Relaxed structures from a DFT study of SiMe3(OMe) adsorbed on bare Si(100), with buckled dimers (p(2×2))

They can include metastable forms and reference structures, such as a clean host or a free molecule. Learned potentials proposed many of the starting structures, and made any amorphous part.

A slab (C4H28OSi57), relaxed in r2SCAN+rVV10 with the first 32 atoms held:
90
Lattice="10.8715 0 0 0 10.8715 0 0 0 30" pbc="T T F"
H 0.814 0.797 5.007
H 6.227 0.815 5
H 1.92 1.904 5.007
H 7.338 1.927 5
H 3.515 3.532 5.007
H 8.969 3.509 5
H 4.622 4.638 5.007
H 10.08 4.62 5
H 6.25 6.233 5.007
H 0.791 6.251 5
H 7.356 7.339 5.007
H 1.903 7.362 5
H 3.533 8.945 5
H 8.951 8.968 5.007
H 4.644 10.056 5
H 10.057 10.074 5.007
Si 0 0 5.929
Si 5.436 0 5.929
Si 2.718 2.718 5.929
Si 8.154 2.718 5.929
Si 0 5.436 5.929
Si 5.436 5.436 5.929
Si 2.718 8.154 5.929
Si 8.154 8.154 5.929
Si 4.077 1.359 7.287
Si 9.513 1.359 7.287
Si 1.359 4.077 7.287
Si 6.795 4.077 7.287
Si 4.077 6.795 7.287
Si 9.513 6.795 7.287
Si 1.359 9.513 7.287
Si 6.795 9.513 7.287
Si 8.142 0.012 8.642
Si 5.481 2.672 8.638
Si 10.829 2.763 8.643
Si 2.708 5.446 8.647
Si 8.167 5.428 8.645
Si 0.046 8.108 8.643
Si 5.391 8.197 8.643
Si 2.727 10.858 8.646
Si 1.342 1.383 9.903
Si 4.103 4.052 9.899
Si 6.771 6.813 9.904
Si 9.533 9.493 9.898
Si 6.813 1.34 10.094
Si 9.501 4.104 10.099
Si 1.378 6.776 10.104
Si 4.05 9.524 10.1
Si 10.867 0.003 11.223
Si 2.715 2.722 11.222
Si 5.431 5.44 11.223
Si 8.151 8.16 11.224
Si 5.423 0.003 11.492
Si 8.15 2.73 11.491
Si 0.012 5.433 11.52
Si 2.721 8.14 11.523
Si 9.656 1.38 12.744
Si 6.644 4.077 12.749
Si 6.772 9.368 12.746
Si 4.077 1.511 12.751
Si 1.419 3.937 12.751
Si 4.215 6.731 12.755
Si 9.502 6.948 12.758
Si 1.206 9.523 12.757
Si 2.019 0.716 13.483
Si 7.439 6.134 13.484
Si 8.813 10.212 13.475
Si 3.354 4.794 13.823
Si 0.445 2.292 14.183
Si 5.036 3.119 14.212
Si 5.861 7.707 14.186
Si 10.38 8.646 14.191
H 1.447 6.486 14.384
C 1.819 6.469 15.406
O 2.773 5.355 15.496
H 2.335 7.401 15.631
H 0.994 6.29 16.089
H 3.578 2.399 16.608
H 5.738 4.667 16.602
H 1.89 2.814 16.94
H 5.269 6.32 17.02
Si 3.316 4.816 17.086
C 2.925 3.015 17.227
C 5.101 5.266 17.254
H 2.411 6.863 18.207
H 3.054 2.708 18.27
H 5.415 5.093 18.288
H 1.235 5.538 18.266
C 2.298 5.782 18.306
H 2.653 5.51 19.304

A slab (C4H28OSi57), relaxed in r2SCAN+rVV10 with the first 32 atoms held:
90
Lattice="10.8715 0 0 0 10.8715 0 0 0 30" pbc="T T F"
H 0.814 0.797 5.007
H 6.227 0.815 5
H 1.92 1.904 5.007
H 7.338 1.927 5
H 3.515 3.532 5.007
H 8.969 3.509 5
H 4.622 4.638 5.007
H 10.08 4.62 5
H 6.25 6.233 5.007
H 0.791 6.251 5
H 7.356 7.339 5.007
H 1.903 7.362 5
H 3.533 8.945 5
H 8.951 8.968 5.007
H 4.644 10.056 5
H 10.057 10.074 5.007
Si 0 0 5.929
Si 5.436 0 5.929
Si 2.718 2.718 5.929
Si 8.154 2.718 5.929
Si 0 5.436 5.929
Si 5.436 5.436 5.929
Si 2.718 8.154 5.929
Si 8.154 8.154 5.929
Si 4.077 1.359 7.287
Si 9.513 1.359 7.287
Si 1.359 4.077 7.287
Si 6.795 4.077 7.287
Si 4.077 6.795 7.287
Si 9.513 6.795 7.287
Si 1.359 9.513 7.287
Si 6.795 9.513 7.287
Si 8.144 0.01 8.647
Si 5.482 2.672 8.643
Si 10.826 2.761 8.643
Si 2.706 5.448 8.642
Si 8.163 5.422 8.646
Si 0.046 8.108 8.638
Si 5.393 8.199 8.642
Si 2.731 10.863 8.645
Si 1.335 1.377 9.904
Si 4.097 4.057 9.898
Si 6.778 6.818 9.903
Si 9.538 9.488 9.9
Si 6.814 1.34 10.104
Si 9.486 4.088 10.101
Si 1.378 6.776 10.094
Si 4.065 9.54 10.099
Si 10.867 0.005 11.223
Si 2.715 2.724 11.224
Si 5.431 5.439 11.223
Si 8.15 8.158 11.223
Si 8.157 2.704 11.523
Si 10.859 5.439 11.492
Si 2.715 8.166 11.491
Si 5.448 10.869 11.521
Si 1.337 3.933 12.747
Si 4.221 6.816 12.745
Si 1.209 9.513 12.749
Si 9.651 1.296 12.756
Si 4.067 1.512 12.758
Si 6.643 4.087 12.757
Si 9.514 6.947 12.751
Si 6.855 9.372 12.751
Si 2.004 0.699 13.485
Si 3.378 4.776 13.475
Si 7.455 6.152 13.483
Si 8.79 10.23 13.824
Si 0.425 2.272 14.186
Si 4.945 3.211 14.192
Si 5.881 7.728 14.184
Si 10.473 8.556 14.211
H 6.882 1.049 14.386
C 7.254 1.031 15.408
O 8.21 10.79 15.498
H 7.769 1.964 15.634
H 6.43 0.851 16.091
H 9.016 7.834 16.601
H 0.304 10.104 16.602
H 7.328 8.247 16.938
H 10.705 0.884 17.024
Si 8.754 10.249 17.086
C 8.364 8.448 17.224
C 10.538 10.7 17.256
H 7.849 1.422 18.212
H 6.672 0.098 18.267
C 7.735 0.341 18.308
H 8.495 8.137 18.265
H 10.851 10.524 18.289
H 8.09 0.066 19.306

A slab (C4H28OSi57), relaxed in r2SCAN+rVV10 with the first 32 atoms held:
90
Lattice="10.8715 0 0 0 10.8715 0 0 0 30" pbc="T T F"
H 0.814 0.797 5.007
H 6.227 0.815 5
H 1.92 1.904 5.007
H 7.338 1.927 5
H 3.515 3.532 5.007
H 8.969 3.509 5
H 4.622 4.638 5.007
H 10.08 4.62 5
H 6.25 6.233 5.007
H 0.791 6.251 5
H 7.356 7.339 5.007
H 1.903 7.362 5
H 3.533 8.945 5
H 8.951 8.968 5.007
H 4.644 10.056 5
H 10.057 10.074 5.007
Si 0 0 5.929
Si 5.436 0 5.929
Si 2.718 2.718 5.929
Si 8.154 2.718 5.929
Si 0 5.436 5.929
Si 5.436 5.436 5.929
Si 2.718 8.154 5.929
Si 8.154 8.154 5.929
Si 4.077 1.359 7.287
Si 9.513 1.359 7.287
Si 1.359 4.077 7.287
Si 6.795 4.077 7.287
Si 4.077 6.795 7.287
Si 9.513 6.795 7.287
Si 1.359 9.513 7.287
Si 6.795 9.513 7.287
Si 8.142 0.012 8.642
Si 5.482 2.672 8.637
Si 10.829 2.764 8.643
Si 2.708 5.446 8.647
Si 8.168 5.427 8.645
Si 0.047 8.108 8.643
Si 5.391 8.197 8.643
Si 2.726 10.859 8.645
Si 1.342 1.383 9.904
Si 4.103 4.051 9.899
Si 6.772 6.812 9.903
Si 9.534 9.493 9.898
Si 6.815 1.341 10.095
Si 9.502 4.105 10.101
Si 1.379 6.776 10.104
Si 4.05 9.526 10.098
Si 10.866 0.004 11.224
Si 2.714 2.724 11.224
Si 5.434 5.439 11.222
Si 8.151 8.159 11.222
Si 5.423 0.005 11.491
Si 8.151 2.732 11.494
Si 0.015 5.433 11.523
Si 2.721 8.143 11.519
Si 9.659 1.383 12.747
Si 4.077 1.511 12.75
Si 4.219 6.736 12.748
Si 6.774 9.371 12.743
Si 1.424 3.94 12.756
Si 6.641 4.075 12.754
Si 9.502 6.947 12.757
Si 1.206 9.523 12.758
Si 2.02 0.715 13.484
Si 7.438 6.135 13.483
Si 8.814 10.214 13.474
Si 3.36 4.804 13.823
Si 0.449 2.294 14.188
Si 5.031 3.118 14.217
Si 5.862 7.711 14.181
Si 10.378 8.646 14.19
H 1.646 6.691 14.359
C 1.682 6.351 15.392
O 2.799 5.4 15.491
H 0.755 5.84 15.648
H 1.872 7.195 16.046
H 3.436 2.454 16.637
H 5.75 4.565 16.604
H 5.368 6.268 16.904
H 1.799 2.958 17.076
Si 3.341 4.883 17.088
C 5.149 5.242 17.212
C 2.86 3.11 17.291
H 1.321 5.849 18.21
H 2.664 7.005 18.219
H 3.045 2.806 18.325
H 5.458 5.128 18.256
C 2.404 5.947 18.292
H 2.684 5.616 19.296

A slab (C4H28OSi57), relaxed in r2SCAN+rVV10 with the first 32 atoms held:
90
Lattice="10.8715 0 0 0 10.8715 0 0 0 30" pbc="T T F"
H 0.814 0.797 5.007
H 6.227 0.815 5
H 1.92 1.904 5.007
H 7.338 1.927 5
H 3.515 3.532 5.007
H 8.969 3.509 5
H 4.622 4.638 5.007
H 10.08 4.62 5
H 6.25 6.233 5.007
H 0.791 6.251 5
H 7.356 7.339 5.007
H 1.903 7.362 5
H 3.533 8.945 5
H 8.951 8.968 5.007
H 4.644 10.056 5
H 10.057 10.074 5.007
Si 0 0 5.929
Si 5.436 0 5.929
Si 2.718 2.718 5.929
Si 8.154 2.718 5.929
Si 0 5.436 5.929
Si 5.436 5.436 5.929
Si 2.718 8.154 5.929
Si 8.154 8.154 5.929
Si 4.077 1.359 7.287
Si 9.513 1.359 7.287
Si 1.359 4.077 7.287
Si 6.795 4.077 7.287
Si 4.077 6.795 7.287
Si 9.513 6.795 7.287
Si 1.359 9.513 7.287
Si 6.795 9.513 7.287
Si 8.143 0.01 8.646
Si 5.476 2.684 8.647
Si 10.825 2.764 8.639
Si 2.708 5.448 8.646
Si 8.172 5.417 8.64
Si 0.037 8.113 8.646
Si 5.394 8.196 8.638
Si 2.726 10.863 8.646
Si 1.331 1.383 9.901
Si 4.102 4.074 9.921
Si 6.778 6.807 9.886
Si 9.519 9.486 9.917
Si 6.82 1.349 10.092
Si 9.499 4.092 10.104
Si 1.373 6.771 10.093
Si 4.06 9.529 10.092
Si 2.716 2.721 11.226
Si 5.477 5.427 11.237
Si 8.167 8.106 11.224
Si 10.868 10.87 11.232
Si 5.437 0.007 11.485
Si 8.154 2.716 11.514
Si 0.004 5.436 11.512
Si 2.713 8.153 11.491
Si 4.073 1.505 12.742
Si 4.191 6.761 12.736
Si 6.845 9.403 12.712
Si 9.675 1.371 12.776
Si 1.356 3.919 12.77
Si 6.696 4.125 12.762
Si 9.466 6.894 12.757
Si 1.213 9.51 12.752
Si 2.02 0.693 13.496
Si 3.433 4.686 13.483
Si 8.914 10.161 13.477
Si 7.722 5.87 13.974
Si 6.029 7.58 13.999
Si 0.453 2.273 14.24
Si 5.026 3.147 14.171
Si 10.439 8.558 14.179
H 3.776 10.251 15.005
O 5.663 7.949 15.549
H 6.593 0.146 15.573
H 8.926 4.649 15.772
C 8.166 5.434 15.752
C 3.651 9.902 16.038
H 2.84 9.17 16.051
H 7.284 5.076 16.287
H 8.56 6.31 16.271
C 6.604 10.481 16.526
Si 5.277 9.175 16.593
H 3.355 10.761 16.645
H 7.599 10.046 16.663
H 6.456 0.356 17.312
H 4.411 7.618 18.3
C 5.159 8.413 18.282
H 6.116 7.979 18.58
H 4.88 9.156 19.032
